Relaxed crystal structures

Ba6Fe8S15 (I4/m), relaxed in r2SCAN+rVV10:
{"group": "I4/m", "cell": {"a": 11.469, "c": 10.078}, "sites": [["Ba", "4e", 0, 0, 0.3044], ["Ba", "8h", 0.1265, 0.2512, 0], ["Fe", "16i", 0.0633, 0.3443, 0.3698], ["S", "2a", 0, 0, 0], ["S", "4c", 0, 0.5, 0], ["S", "8h", 0.308, 0.6108, 0], ["S", "16i", 0.0795, 0.7248, 0.2303]]}

GdCuS2 (P21/c), relaxed in r2SCAN+rVV10:
{"group": "P2_1/c", "cell": {"a": 6.373, "b": 7.025, "c": 6.729, "beta": 97.56}, "sites": [["Gd", "4e", 0.1919, 0.0504, 0.3021], ["Cu", "4e", 0.4207, 0.6588, 0.4466], ["S", "4e", 0.0797, 0.7263, 0.4984], ["S", "4e", 0.4093, 0.1137, 0.7204]]}

LiGd2S3 (C2/c), relaxed in r2SCAN+rVV10:
{"group": "C2/c", "cell": {"a": 6.746, "b": 11.69, "c": 6.754, "beta": 109.49}, "sites": [["Li", "4e", 0, 0.5814, 0.25], ["Gd", "4e", 0, 0.2507, 0.25], ["Gd", "4e", 0, 0.9171, 0.25], ["S", "4c", 0.25, 0.25, 0], ["S", "8f", 0.2429, 0.419, 0.502]]}
